Relaxed point defects in Mg2NbN3 (C2/c)

Each is one defect in a periodic cell, named by the atoms that it adds and removes. Nearby atoms may have rearranged, and its site needn't be the most stable one. Unless it was free, the lattice is the bulk crystal's, which may come from another functional.

N in place of one Nb atom (Mg24N37Nb11, charge -3, atomic moments summing to 0.7 μB), loosely relaxed in r2SCAN:
72
Lattice="9.4855 0 0.0043 4.7427 -9.2287 0.0021 -4.1576 0 -10.0842" pbc="T T T"
N 2.033 -6.59 -9.823
Mg 2.024 -8.619 -9.748
N 6.643 -3.471 -9.694
Mg 1.946 -2.577 -9.698
N 1.919 -0.4 -9.676
Mg 6.902 -5.706 -9.634
N 9.415 -8.925 -8.815
N 9.356 -7.701 -8.836
N 4.674 -5.536 -8.82
Nb 4.666 -3.647 -8.823
N -0.076 -2.437 -8.822
Nb -0.081 -0.529 -8.826
Mg 2.427 -5.702 -8.007
N -2.072 -0.398 -7.967
Mg 7.297 -8.629 -7.89
N 2.693 -3.478 -7.943
Mg 7.383 -2.575 -7.941
N 7.298 -6.602 -7.814
N 5.274 -8.802 -7.156
N 5.298 -2.654 -7.166
Mg 5.353 -6.564 -7.103
Mg 0.594 -3.52 -7.141
Mg 5.406 -0.572 -7.075
N 0.627 -5.544 -6.997
Nb 8.284 -5.628 -6.421
Nb 3.337 -8.657 -6.298
N 3.322 -6.744 -6.295
N 8.048 -3.628 -6.319
Nb 3.336 -2.516 -6.308
N 3.347 -0.572 -6.333
N 10.849 -8.792 -5.416
Mg 1.305 -6.625 -5.41
Mg 6.107 -3.613 -5.442
N 1.368 -2.582 -5.408
Mg 1.308 -0.47 -5.398
N 6.016 -5.662 -5.318
N 8.73 -6.641 -4.692
Mg 8.755 -2.587 -4.672
N -0.775 -0.428 -4.656
Mg 8.73 -8.705 -4.643
Mg 4.029 -5.652 -4.599
N 3.957 -3.481 -4.649
N 6.746 -8.638 -3.779
Nb 6.737 -6.634 -3.777
N 2.003 -5.532 -3.782
Nb 1.999 -3.598 -3.783
N 6.747 -2.467 -3.777
Nb 6.741 -0.546 -3.782
Mg 9.456 -5.651 -2.961
Mg 4.752 -8.705 -2.915
N 4.758 -6.642 -2.864
N 9.535 -3.481 -2.904
Mg 4.731 -2.583 -2.884
N 4.781 -0.426 -2.902
Mg 2.694 -6.625 -2.151
N 7.469 -5.658 -2.245
N 2.629 -2.578 -2.157
Mg 2.69 -0.468 -2.162
N 12.117 -8.792 -2.141
Mg 7.38 -3.612 -2.113
N 10.159 -6.745 -1.263
Nb 10.148 -8.656 -1.248
N 5.434 -3.624 -1.236
Nb 10.15 -2.513 -1.241
N 0.647 -0.569 -1.227
Nb 5.201 -5.623 -1.132
N 3.37 -5.535 -0.572
Mg 8.131 -6.557 -0.452
Mg 8.078 -0.569 -0.482
N 8.206 -8.8 -0.404
Mg 3.406 -3.514 -0.421
N 8.187 -2.654 -0.393

Mg in place of one N atom (Mg25N35Nb12, charge +3), loosely relaxed in r2SCAN:
72
Lattice="9.4855 0 0.0043 4.7427 -9.2287 0.0021 -4.1576 0 -10.0842" pbc="T T T"
Mg 2.106 -2.346 -9.778
Mg 1.961 -8.866 -9.717
Mg 6.666 -5.665 -9.693
N 6.614 -3.541 -9.721
N 1.91 -0.368 -9.715
Mg 0.988 -4.399 -9.109
Nb 4.687 -3.644 -8.852
N 9.502 -8.682 -8.84
Nb 9.271 -6.797 -8.771
N 4.646 -5.596 -8.805
N -0.024 -2.582 -8.831
Nb -0.113 -0.589 -8.815
N 7.435 -6.66 -7.951
N 2.629 -3.546 -7.997
N -2.024 -0.531 -7.951
Mg 7.347 -8.816 -7.935
Mg 7.37 -2.643 -7.949
Mg 2.803 -5.683 -7.771
N 0.607 -5.648 -7.333
N 5.296 -8.86 -7.209
Mg 5.36 -6.737 -7.177
N 5.282 -2.699 -7.204
Mg 5.367 -0.561 -7.183
Mg 0.521 -3.429 -6.935
Nb 3.305 -8.746 -6.269
Nb 8.014 -5.588 -6.272
Nb 3.324 -2.557 -6.313
N 3.343 -0.644 -6.326
N 3.371 -6.817 -6.244
N 8.062 -3.669 -6.243
N 6.13 -5.739 -5.458
N 10.836 -8.818 -5.445
Mg 1.319 -6.662 -5.445
Mg 6.029 -3.558 -5.397
N 1.383 -2.604 -5.361
Mg 1.304 -0.516 -5.436
Mg 8.779 -8.769 -4.688
N 8.721 -6.573 -4.696
Mg 4.016 -5.671 -4.66
N 3.974 -3.532 -4.67
N -0.786 -0.472 -4.668
Mg 8.729 -2.578 -4.558
N 6.754 -8.643 -3.825
Nb 6.772 -6.751 -3.824
N 2.002 -5.563 -3.797
Nb 2.019 -3.634 -3.78
Nb 6.702 -0.561 -3.765
N 6.724 -2.496 -3.723
Mg 4.701 -8.75 -2.954
N 4.77 -6.613 -2.947
Mg 9.495 -5.662 -2.918
N 9.508 -3.544 -2.878
Mg 4.721 -2.585 -2.885
N 4.765 -0.433 -2.897
N 12.108 -8.774 -2.165
N 2.634 -2.616 -2.165
Mg 2.69 -0.486 -2.154
Mg 2.679 -6.649 -2.144
N 7.343 -5.782 -2.11
Mg 7.446 -3.596 -2.1
Nb 5.421 -5.646 -1.385
Nb 10.153 -8.663 -1.257
N 10.174 -6.732 -1.259
Nb 10.126 -2.519 -1.285
N 0.664 -0.593 -1.325
N 5.432 -3.715 -1.138
Mg 3.264 -3.514 -0.479
N 8.165 -8.777 -0.355
Mg 8.214 -6.657 -0.4
N 8.203 -2.599 -0.38
Mg 8.177 -0.438 -0.445
N 3.532 -5.69 -0.318

Mg in place of one N atom (Mg25N35Nb12, charge +5), loosely relaxed in r2SCAN:
72
Lattice="9.4855 0 0.0043 4.7427 -9.2287 0.0021 -4.1576 0 -10.0842" pbc="T T T"
N 6.607 -3.581 -9.753
Mg 2.081 -2.353 -9.818
Mg 1.966 -9.057 -9.685
N 1.908 -0.377 -9.716
Mg 6.622 -5.669 -9.644
Mg 0.921 -4.392 -9.09
Nb 4.654 -3.638 -8.877
N -0.036 -2.591 -8.869
N 9.559 -8.708 -8.834
N 4.585 -5.609 -8.793
Nb -0.118 -0.592 -8.816
Nb 9.197 -6.857 -8.663
N 2.598 -3.53 -8.032
Mg 7.356 -2.671 -7.977
Mg 7.303 -8.875 -7.913
N 7.404 -6.702 -7.915
N -2.006 -0.578 -7.923
Mg 2.839 -5.574 -7.615
N 0.672 -5.687 -7.381
N 5.287 -8.88 -7.201
Mg 5.337 -6.767 -7.163
N 5.259 -2.699 -7.244
Mg 5.382 -0.576 -7.156
Mg 0.509 -3.386 -6.95
Nb 3.315 -8.76 -6.259
N 8.065 -3.665 -6.259
Nb 3.303 -2.535 -6.33
N 3.351 -0.627 -6.305
N 3.389 -6.836 -6.216
Nb 7.975 -5.562 -6.231
N 10.841 -8.818 -5.434
Mg 1.337 -6.681 -5.427
N 6.143 -5.726 -5.447
Mg 6.012 -3.528 -5.424
N 1.375 -2.588 -5.378
Mg 1.3 -0.511 -5.42
Mg 8.798 -8.773 -4.678
N 8.717 -6.546 -4.673
Mg 4.01 -5.628 -4.698
N 3.958 -3.514 -4.708
N -0.785 -0.467 -4.65
Mg 8.725 -2.572 -4.573
N 6.738 -8.621 -3.811
Nb 6.821 -6.757 -3.808
N 2.002 -5.554 -3.803
Nb 2.011 -3.625 -3.805
N 6.715 -2.49 -3.756
Nb 6.715 -0.562 -3.775
N 4.761 -6.498 -3.014
Mg 4.693 -8.748 -2.949
Mg 9.538 -5.649 -2.891
N 9.492 -3.551 -2.897
Mg 4.699 -2.548 -2.943
N 4.771 -0.415 -2.878
N 12.12 -8.755 -2.16
Mg 2.672 -6.653 -2.175
N 2.613 -2.599 -2.197
Mg 7.451 -3.567 -2.131
Mg 2.693 -0.47 -2.136
N 7.332 -5.838 -2.006
Nb 5.404 -5.59 -1.488
Nb 10.199 -8.665 -1.258
N 5.389 -3.689 -1.25
Nb 10.119 -2.532 -1.315
N 0.654 -0.598 -1.337
N 10.236 -6.716 -1.233
Mg 3.261 -3.464 -0.51
Mg 8.325 -6.689 -0.392
N 8.19 -2.598 -0.401
Mg 8.181 -0.444 -0.443
N 8.139 -8.759 -0.332
N 3.77 -5.751 -0.216

Mg in place of one N atom (Mg25N35Nb12, charge +4, atomic moments summing to 0.5 μB), loosely relaxed in r2SCAN:
72
Lattice="9.4855 0 0.0043 4.7427 -9.2287 0.0021 -4.1576 0 -10.0842" pbc="T T T"
Mg 2.095 -2.351 -9.798
Mg 1.962 -8.965 -9.699
Mg 6.641 -5.661 -9.675
N 6.607 -3.556 -9.739
N 1.907 -0.374 -9.716
Mg 0.95 -4.393 -9.106
Nb 4.672 -3.637 -8.861
N -0.032 -2.585 -8.853
N 9.527 -8.693 -8.842
N 4.615 -5.6 -8.801
Nb -0.115 -0.59 -8.816
Nb 9.212 -6.823 -8.718
N 2.613 -3.536 -8.014
Mg 7.364 -2.656 -7.964
Mg 7.328 -8.851 -7.923
N 7.413 -6.688 -7.935
N -2.017 -0.553 -7.937
Mg 2.823 -5.619 -7.689
N 0.638 -5.666 -7.37
N 5.293 -8.872 -7.205
Mg 5.344 -6.754 -7.174
N 5.273 -2.697 -7.222
Mg 5.373 -0.565 -7.171
Mg 0.517 -3.409 -6.946
Nb 3.309 -8.752 -6.263
Nb 7.991 -5.576 -6.254
Nb 3.315 -2.547 -6.319
N 3.349 -0.637 -6.312
N 3.38 -6.824 -6.23
N 8.066 -3.667 -6.25
N 6.139 -5.733 -5.458
N 10.84 -8.817 -5.438
Mg 1.327 -6.669 -5.44
Mg 6.022 -3.541 -5.409
N 1.381 -2.598 -5.372
Mg 1.303 -0.514 -5.426
Mg 8.79 -8.77 -4.682
N 8.718 -6.557 -4.692
Mg 4.017 -5.652 -4.671
N 3.97 -3.524 -4.688
N -0.784 -0.469 -4.659
Mg 8.73 -2.574 -4.566
N 6.752 -8.633 -3.817
Nb 6.794 -6.756 -3.815
N 2.004 -5.559 -3.799
Nb 2.016 -3.628 -3.79
Nb 6.71 -0.561 -3.767
N 6.722 -2.493 -3.737
Mg 4.697 -8.745 -2.951
N 4.772 -6.565 -2.97
Mg 9.515 -5.657 -2.908
N 9.504 -3.548 -2.889
Mg 4.714 -2.573 -2.908
N 4.77 -0.427 -2.887
N 12.113 -8.761 -2.162
Mg 2.676 -6.646 -2.153
N 2.628 -2.61 -2.179
N 7.348 -5.803 -2.075
Mg 7.451 -3.587 -2.116
Mg 2.694 -0.481 -2.145
Nb 5.421 -5.635 -1.416
Nb 10.175 -8.663 -1.257
Nb 10.122 -2.522 -1.303
N 0.661 -0.593 -1.332
N 10.202 -6.724 -1.248
N 5.42 -3.716 -1.183
Mg 3.259 -3.5 -0.495
Mg 8.266 -6.668 -0.403
N 8.198 -2.598 -0.391
Mg 8.177 -0.442 -0.447
N 8.152 -8.764 -0.343
N 3.617 -5.702 -0.263

Mg in place of one Nb atom (Mg25N36Nb11, charge -3), loosely relaxed in r2SCAN:
72
Lattice="9.4855 0 0.0043 4.7427 -9.2287 0.0021 -4.1576 0 -10.0842" pbc="T T T"
N 1.96 -6.575 -9.75
Mg 1.83 -8.686 -9.651
Mg 6.765 -5.667 -9.676
N 6.634 -3.484 -9.696
Mg 1.944 -2.582 -9.704
N 1.875 -0.445 -9.714
N 9.407 -8.733 -8.818
Mg -0.081 -6.716 -8.824
N 4.665 -5.535 -8.82
Nb 4.665 -3.626 -8.822
N -0.076 -2.464 -8.823
Nb -0.08 -0.536 -8.831
Mg 7.497 -8.684 -7.992
Mg 2.56 -5.664 -7.965
N 7.369 -6.575 -7.886
N 2.697 -3.482 -7.941
Mg 7.384 -2.579 -7.937
N -2.026 -0.444 -7.928
N 5.302 -8.794 -7.178
Mg 0.61 -3.559 -7.164
N 5.297 -2.645 -7.163
Mg 5.343 -0.471 -7.209
Mg 5.39 -6.623 -7.147
N 0.587 -5.637 -7.12
Nb 8.212 -5.633 -6.389
Nb 3.348 -8.68 -6.303
N 3.336 -6.752 -6.302
N 8.053 -3.658 -6.309
Nb 3.356 -2.523 -6.289
N 3.322 -0.61 -6.272
N 10.851 -8.801 -5.413
Mg 1.305 -6.647 -5.446
N 6.06 -5.692 -5.364
Mg 6.086 -3.609 -5.435
N 1.357 -2.632 -5.411
Mg 1.323 -0.489 -5.426
N 8.726 -6.636 -4.678
Mg 8.76 -2.598 -4.665
N -0.767 -0.454 -4.663
Mg 8.75 -8.731 -4.638
Mg 4.035 -5.674 -4.625
N 3.97 -3.518 -4.643
N 6.745 -8.639 -3.778
Nb 6.741 -6.663 -3.783
N 2.001 -5.569 -3.78
Nb 2 -3.634 -3.787
N 6.746 -2.488 -3.777
Nb 6.741 -0.56 -3.784
Mg 4.732 -8.729 -2.92
N 4.761 -6.635 -2.876
Mg 9.448 -5.673 -2.932
N 9.521 -3.518 -2.908
Mg 4.725 -2.595 -2.892
N 4.773 -0.453 -2.894
N 7.418 -5.692 -2.198
N 2.637 -2.634 -2.155
N 12.112 -8.803 -2.145
Mg 2.694 -6.649 -2.114
Mg 7.401 -3.61 -2.122
Mg 2.675 -0.493 -2.137
N 10.142 -6.752 -1.255
Nb 10.13 -2.521 -1.258
N 0.672 -0.608 -1.291
Nb 10.135 -8.681 -1.241
Nb 5.274 -5.633 -1.16
N 5.426 -3.659 -1.248
N 8.175 -8.792 -0.387
Mg 8.093 -6.619 -0.409
N 3.41 -5.638 -0.443
Mg 3.391 -3.559 -0.397
N 8.184 -2.646 -0.396
Mg 8.141 -0.47 -0.348

Mg in place of one Nb atom (Mg25N36Nb11, charge -2, atomic moments summing to 0.7 μB), loosely relaxed in r2SCAN:
72
Lattice="9.4855 0 0.0043 4.7427 -9.2287 0.0021 -4.1576 0 -10.0842" pbc="T T T"
Mg 1.927 -8.679 -9.708
N 1.939 -6.606 -9.743
Mg 6.769 -5.679 -9.679
N 6.63 -3.499 -9.7
Mg 1.948 -2.581 -9.699
N 1.908 -0.426 -9.688
N 9.406 -8.723 -8.82
Mg -0.073 -6.668 -8.826
N 4.666 -5.553 -8.819
Nb 4.664 -3.64 -8.814
N -0.079 -2.46 -8.822
Nb -0.082 -0.54 -8.82
Mg 2.561 -5.679 -7.963
N -2.073 -0.43 -7.965
Mg 7.401 -8.696 -7.936
N 7.397 -6.622 -7.902
N 2.693 -3.501 -7.941
Mg 7.378 -2.583 -7.94
N 5.283 -8.802 -7.172
Mg 0.608 -3.56 -7.162
N 5.296 -2.648 -7.167
Mg 5.345 -0.5 -7.169
Mg 5.391 -6.627 -7.145
N 0.584 -5.643 -7.116
Nb 8.213 -5.632 -6.382
Nb 3.327 -8.675 -6.306
N 3.335 -6.757 -6.294
N 8.055 -3.661 -6.31
Nb 3.346 -2.53 -6.304
N 3.328 -0.598 -6.295
N 10.85 -8.804 -5.415
Mg 1.307 -6.642 -5.435
N 6.066 -5.7 -5.371
Mg 6.087 -3.612 -5.434
N 1.362 -2.626 -5.412
Mg 1.313 -0.489 -5.42
N 8.726 -6.625 -4.679
N 3.965 -3.507 -4.653
Mg 8.761 -2.595 -4.665
N -0.778 -0.44 -4.666
Mg 8.749 -8.723 -4.64
Mg 4.036 -5.664 -4.628
N 6.744 -8.638 -3.781
Nb 6.741 -6.663 -3.778
N 2 -5.552 -3.783
Nb 1.999 -3.622 -3.776
N 6.744 -2.483 -3.777
Nb 6.742 -0.56 -3.773
Mg 4.734 -8.723 -2.919
N 4.76 -6.628 -2.881
Mg 9.448 -5.665 -2.93
N 9.52 -3.51 -2.899
Mg 4.723 -2.594 -2.89
N 4.775 -0.444 -2.898
N 7.417 -5.693 -2.19
N 12.12 -8.798 -2.138
Mg 2.693 -6.639 -2.128
Mg 7.399 -3.609 -2.118
N 2.634 -2.617 -2.146
Mg 2.683 -0.484 -2.141
Nb 10.153 -8.673 -1.259
N 10.147 -6.755 -1.262
Nb 10.139 -2.524 -1.255
N 0.665 -0.59 -1.26
Nb 5.277 -5.63 -1.178
N 5.424 -3.658 -1.242
N 8.201 -8.8 -0.388
Mg 8.097 -6.622 -0.414
N 3.418 -5.643 -0.447
Mg 3.39 -3.561 -0.397
N 8.189 -2.652 -0.384
Mg 8.133 -0.502 -0.386

Nb in place of one N atom (Mg24N35Nb13, charge +2), loosely relaxed in r2SCAN:
72
Lattice="9.4855 0 0.0043 4.7427 -9.2287 0.0021 -4.1576 0 -10.0842" pbc="T T T"
Mg 1.946 -8.85 -9.721
Mg 6.664 -5.648 -9.694
N 6.613 -3.516 -9.715
Mg 2.093 -2.341 -9.748
N 1.898 -0.361 -9.726
Nb 0.992 -4.606 -9.198
N 9.495 -8.734 -8.861
Nb 9.177 -6.849 -8.768
N 4.703 -5.578 -8.778
Nb 4.69 -3.631 -8.829
N -0.031 -2.548 -8.839
Nb -0.125 -0.574 -8.817
N 2.636 -3.515 -7.969
N -2.035 -0.525 -7.954
Mg 7.33 -8.844 -7.929
N 7.382 -6.686 -7.917
Mg 7.372 -2.636 -7.936
Mg 2.881 -5.691 -7.757
N 0.601 -5.665 -7.317
N 5.288 -8.863 -7.196
N 5.299 -2.685 -7.19
Mg 5.368 -0.55 -7.186
Mg 5.384 -6.738 -7.147
Mg 0.551 -3.416 -6.965
Nb 3.305 -8.75 -6.275
Nb 8.043 -5.596 -6.276
Nb 3.339 -2.552 -6.306
N 3.346 -0.639 -6.317
N 3.373 -6.823 -6.226
N 8.083 -3.667 -6.246
N 6.128 -5.731 -5.459
N 10.836 -8.821 -5.439
Mg 1.314 -6.665 -5.436
Mg 6.043 -3.576 -5.397
N 1.384 -2.611 -5.354
Mg 1.302 -0.527 -5.433
Mg 8.773 -8.753 -4.686
N 8.729 -6.578 -4.701
N 3.981 -3.537 -4.657
N -0.793 -0.484 -4.677
Mg 4.017 -5.675 -4.648
Mg 8.738 -2.587 -4.567
N 6.753 -8.65 -3.839
Nb 6.731 -6.751 -3.814
N 1.992 -5.564 -3.796
Nb 2.03 -3.637 -3.774
Nb 6.692 -0.568 -3.757
N 6.729 -2.502 -3.727
Mg 4.688 -8.755 -2.968
N 4.743 -6.662 -2.989
Mg 9.485 -5.668 -2.927
N 9.51 -3.541 -2.876
Mg 4.731 -2.587 -2.877
N 4.759 -0.435 -2.905
N 12.099 -8.78 -2.169
Mg 2.71 -6.644 -2.152
N 2.643 -2.605 -2.165
Mg 2.683 -0.479 -2.161
N 7.393 -5.776 -2.143
Mg 7.455 -3.587 -2.1
Nb 5.482 -5.659 -1.396
Nb 10.135 -8.648 -1.263
N 10.17 -6.724 -1.256
Nb 10.109 -2.509 -1.287
N 0.664 -0.586 -1.338
N 5.477 -3.677 -1.136
Mg 3.224 -3.496 -0.473
Mg 8.162 -0.444 -0.458
N 8.157 -8.749 -0.362
Mg 8.209 -6.621 -0.379
N 8.207 -2.587 -0.375
N 3.49 -5.693 -0.339

Nb in place of one N atom (Mg24N35Nb13, charge +4, atomic moments summing to 1.7 μB), loosely relaxed in r2SCAN:
72
Lattice="9.4855 0 0.0043 4.7427 -9.2287 0.0021 -4.1576 0 -10.0842" pbc="T T T"
Mg 2.152 -2.302 -9.807
Mg 1.961 -8.88 -9.717
Mg 6.653 -5.67 -9.682
N 6.603 -3.539 -9.73
N 1.894 -0.358 -9.718
Nb 0.994 -4.489 -9.152
Nb 4.712 -3.64 -8.85
N 9.502 -8.727 -8.849
Nb 9.203 -6.863 -8.751
N 4.679 -5.592 -8.787
N -0.037 -2.617 -8.836
Nb -0.121 -0.578 -8.81
N 2.615 -3.541 -8.023
N -2.021 -0.557 -7.958
Mg 7.328 -8.857 -7.922
N 7.408 -6.698 -7.929
Mg 7.355 -2.654 -7.942
Mg 2.883 -5.695 -7.745
N 0.608 -5.647 -7.352
N 5.29 -8.869 -7.214
Mg 5.366 -6.756 -7.161
N 5.278 -2.701 -7.209
Mg 5.368 -0.569 -7.179
Mg 0.49 -3.392 -6.893
Nb 3.289 -8.758 -6.27
Nb 7.992 -5.588 -6.268
Nb 3.321 -2.553 -6.313
N 3.353 -0.649 -6.31
N 3.376 -6.83 -6.22
N 8.054 -3.666 -6.233
N 6.131 -5.741 -5.456
N 10.838 -8.822 -5.442
Mg 1.324 -6.667 -5.428
Mg 6.026 -3.555 -5.39
N 1.398 -2.598 -5.36
Mg 1.297 -0.518 -5.432
Mg 8.783 -8.764 -4.689
N 8.719 -6.564 -4.707
Mg 4.013 -5.662 -4.655
N 3.976 -3.518 -4.675
N -0.793 -0.472 -4.676
Mg 8.715 -2.57 -4.55
N 6.756 -8.646 -3.836
Nb 6.771 -6.762 -3.824
N 2.004 -5.56 -3.795
Nb 2.019 -3.635 -3.771
N 6.719 -2.493 -3.716
Nb 6.691 -0.56 -3.746
Mg 4.694 -8.756 -2.966
N 4.764 -6.633 -2.963
Mg 9.499 -5.66 -2.921
N 9.512 -3.537 -2.89
Mg 4.719 -2.573 -2.888
N 4.761 -0.423 -2.896
N 12.108 -8.766 -2.163
Mg 2.683 -6.644 -2.152
N 2.644 -2.605 -2.173
Mg 2.691 -0.475 -2.154
N 7.36 -5.781 -2.121
Mg 7.463 -3.589 -2.111
Nb 5.459 -5.67 -1.422
Nb 10.15 -8.646 -1.266
N 10.18 -6.719 -1.256
Nb 10.113 -2.501 -1.302
N 0.673 -0.58 -1.339
N 5.478 -3.693 -1.122
Mg 3.196 -3.512 -0.498
Mg 8.185 -0.43 -0.465
Mg 8.224 -6.64 -0.387
N 8.223 -2.588 -0.389
N 8.168 -8.753 -0.337
N 3.542 -5.69 -0.298

Nb in place of one N atom (Mg24N35Nb13, charge +6), loosely relaxed in r2SCAN:
72
Lattice="9.4855 0 0.0043 4.7427 -9.2287 0.0021 -4.1576 0 -10.0842" pbc="T T T"
Mg 2.232 -2.241 -9.977
Mg 1.973 -8.899 -9.698
Mg 6.647 -5.703 -9.685
N 6.613 -3.563 -9.737
N 1.881 -0.365 -9.696
Nb 1.027 -4.274 -9.007
Nb 4.766 -3.657 -8.899
N 9.519 -8.702 -8.842
Nb 9.206 -6.841 -8.77
N 4.676 -5.607 -8.804
N -0.092 -2.695 -8.81
Nb -0.117 -0.539 -8.805
N 2.587 -3.568 -8.111
N -2.005 -0.588 -7.951
Mg 7.342 -8.857 -7.915
N 7.427 -6.704 -7.937
Mg 7.321 -2.665 -7.923
Mg 2.88 -5.809 -7.831
N 0.636 -5.579 -7.447
N 5.291 -8.863 -7.218
Mg 5.347 -6.765 -7.167
N 5.246 -2.716 -7.233
Mg 5.367 -0.574 -7.181
Mg 0.375 -3.388 -6.753
Nb 3.27 -8.772 -6.253
Nb 7.911 -5.589 -6.252
Nb 3.332 -2.545 -6.302
N 3.364 -0.657 -6.297
N 3.362 -6.84 -6.237
N 7.989 -3.659 -6.19
N 6.101 -5.744 -5.452
N 10.836 -8.829 -5.436
Mg 1.331 -6.671 -5.436
Mg 6.008 -3.536 -5.369
N 1.421 -2.587 -5.37
Mg 1.298 -0.51 -5.421
Mg 8.787 -8.757 -4.682
N 8.708 -6.55 -4.739
Mg 4.01 -5.661 -4.677
N 3.978 -3.488 -4.677
N -0.796 -0.478 -4.665
Mg 8.675 -2.56 -4.501
N 6.768 -8.643 -3.825
Nb 6.762 -6.768 -3.805
N 2.011 -5.551 -3.817
Nb 2.018 -3.634 -3.778
N 6.7 -2.499 -3.663
Nb 6.689 -0.564 -3.734
Mg 4.702 -8.761 -2.968
N 4.768 -6.631 -2.96
Mg 9.51 -5.662 -2.942
N 9.531 -3.533 -2.896
Mg 4.7 -2.554 -2.89
N 4.764 -0.407 -2.872
N 12.11 -8.771 -2.152
Mg 2.677 -6.657 -2.188
N 2.654 -2.609 -2.169
N 7.345 -5.789 -2.107
Mg 7.502 -3.628 -2.114
Mg 2.705 -0.461 -2.141
Nb 5.437 -5.679 -1.412
Nb 10.176 -8.638 -1.262
N 10.193 -6.713 -1.277
Nb 10.147 -2.485 -1.323
N 0.695 -0.567 -1.338
N 5.465 -3.743 -1.035
Mg 3.17 -3.597 -0.536
Mg 8.24 -0.4 -0.467
Mg 8.247 -6.637 -0.417
N 8.266 -2.587 -0.412
N 8.174 -8.731 -0.302
N 3.569 -5.71 -0.306

Nb in place of one N atom (Mg24N35Nb13, charge +8), loosely relaxed in r2SCAN:
72
Lattice="9.4855 0 0.0043 4.7427 -9.2287 0.0021 -4.1576 0 -10.0842" pbc="T T T"
Mg 2.247 -2.208 -10.055
N 6.595 -3.602 -9.764
Mg 1.991 -9.056 -9.658
N 1.873 -0.363 -9.681
Mg 6.588 -5.712 -9.628
Nb 0.998 -4.22 -9.122
Nb 4.734 -3.638 -8.929
N 9.594 -8.692 -8.817
N 4.582 -5.598 -8.793
N -0.125 -2.749 -8.815
Nb -0.113 -0.541 -8.789
Nb 9.19 -6.858 -8.648
N 2.551 -3.521 -8.163
Mg 7.31 -8.877 -7.895
N 7.396 -6.715 -7.924
Mg 7.302 -2.699 -7.933
N -1.978 -0.646 -7.92
Mg 2.887 -5.613 -7.627
N 0.707 -5.593 -7.466
N 5.224 -2.718 -7.263
N 5.278 -8.859 -7.215
Mg 5.308 -6.779 -7.161
Mg 5.377 -0.59 -7.157
Mg 0.396 -3.464 -6.769
Nb 3.307 -2.52 -6.329
N 3.36 -0.639 -6.29
Nb 3.271 -8.779 -6.245
N 3.365 -6.851 -6.206
Nb 7.881 -5.573 -6.241
N 7.988 -3.668 -6.207
N 10.837 -8.844 -5.423
Mg 1.336 -6.701 -5.411
N 6.105 -5.746 -5.436
Mg 5.989 -3.514 -5.387
N 1.404 -2.585 -5.402
Mg 1.285 -0.514 -5.42
Mg 8.803 -8.789 -4.672
N 8.698 -6.548 -4.72
Mg 4 -5.622 -4.71
N 3.958 -3.476 -4.711
N -0.801 -0.475 -4.653
Mg 8.678 -2.559 -4.535
N 6.746 -8.638 -3.819
Nb 6.841 -6.786 -3.823
N 2 -5.539 -3.825
Nb 2.014 -3.621 -3.809
N 6.691 -2.501 -3.685
Nb 6.704 -0.572 -3.737
Mg 4.701 -8.765 -2.972
N 4.741 -6.514 -3.016
Mg 9.546 -5.646 -2.917
N 9.516 -3.531 -2.914
Mg 4.684 -2.536 -2.923
N 4.771 -0.398 -2.844
Mg 2.648 -6.666 -2.228
N 2.639 -2.598 -2.195
N 12.125 -8.754 -2.141
Mg 7.512 -3.615 -2.143
Mg 2.714 -0.448 -2.118
N 7.331 -5.858 -2.023
Nb 5.434 -5.698 -1.504
Nb 10.141 -2.483 -1.353
Nb 10.222 -8.641 -1.259
N 0.696 -0.554 -1.343
N 10.236 -6.699 -1.248
N 5.433 -3.731 -1.097
Mg 3.129 -3.609 -0.581
Mg 8.332 -6.672 -0.393
N 8.268 -2.566 -0.441
Mg 8.269 -0.37 -0.45
N 8.153 -8.719 -0.26
N 3.809 -5.764 -0.202

Nb in place of one N atom (Mg24N35Nb13, charge +3, atomic moments summing to 0.9 μB), loosely relaxed in r2SCAN:
72
Lattice="9.4855 0 0.0043 4.7427 -9.2287 0.0021 -4.1576 0 -10.0842" pbc="T T T"
Mg 2.109 -2.335 -9.768
Mg 1.953 -8.876 -9.716
Mg 6.668 -5.654 -9.682
N 6.611 -3.526 -9.732
N 1.893 -0.362 -9.723
Nb 0.981 -4.592 -9.182
N 9.51 -8.73 -8.854
N 4.695 -5.587 -8.78
Nb 4.7 -3.636 -8.844
N -0.037 -2.598 -8.844
Nb -0.125 -0.59 -8.821
Nb 9.183 -6.86 -8.725
N 2.635 -3.554 -8.007
N -2.029 -0.546 -7.956
Mg 7.327 -8.859 -7.924
N 7.394 -6.692 -7.911
Mg 7.371 -2.65 -7.942
Mg 2.895 -5.687 -7.727
N 0.593 -5.641 -7.302
N 5.287 -8.878 -7.211
Mg 5.375 -6.758 -7.153
N 5.291 -2.702 -7.201
Mg 5.369 -0.568 -7.183
Mg 0.521 -3.416 -6.934
Nb 3.292 -8.758 -6.276
Nb 8.028 -5.589 -6.258
Nb 3.324 -2.567 -6.314
N 3.35 -0.654 -6.315
N 3.381 -6.832 -6.213
N 8.067 -3.668 -6.236
N 6.13 -5.742 -5.459
N 10.836 -8.818 -5.444
Mg 1.317 -6.664 -5.43
Mg 6.035 -3.568 -5.396
N 1.393 -2.604 -5.365
Mg 1.298 -0.524 -5.437
Mg 8.776 -8.763 -4.691
N 8.724 -6.578 -4.688
N 3.979 -3.53 -4.668
N -0.793 -0.475 -4.677
Mg 4.016 -5.67 -4.646
Mg 8.727 -2.573 -4.567
N 6.751 -8.653 -3.842
Nb 6.753 -6.76 -3.834
N 2.002 -5.566 -3.785
Nb 2.016 -3.64 -3.778
Nb 6.69 -0.56 -3.759
N 6.724 -2.49 -3.733
Mg 4.689 -8.753 -2.965
N 4.762 -6.649 -2.973
Mg 9.488 -5.662 -2.916
N 9.51 -3.536 -2.889
Mg 4.722 -2.568 -2.891
N 4.76 -0.419 -2.9
N 12.099 -8.771 -2.165
N 2.634 -2.595 -2.191
Mg 2.685 -0.47 -2.16
Mg 2.704 -6.642 -2.134
N 7.363 -5.767 -2.133
Mg 7.459 -3.568 -2.11
Nb 5.469 -5.613 -1.437
Nb 10.142 -8.644 -1.259
Nb 10.11 -2.502 -1.295
N 0.665 -0.581 -1.339
N 10.179 -6.716 -1.247
N 5.472 -3.654 -1.154
Mg 3.217 -3.479 -0.506
Mg 8.166 -0.436 -0.454
N 8.158 -8.751 -0.35
Mg 8.209 -6.627 -0.381
N 8.213 -2.585 -0.381
N 3.562 -5.675 -0.297
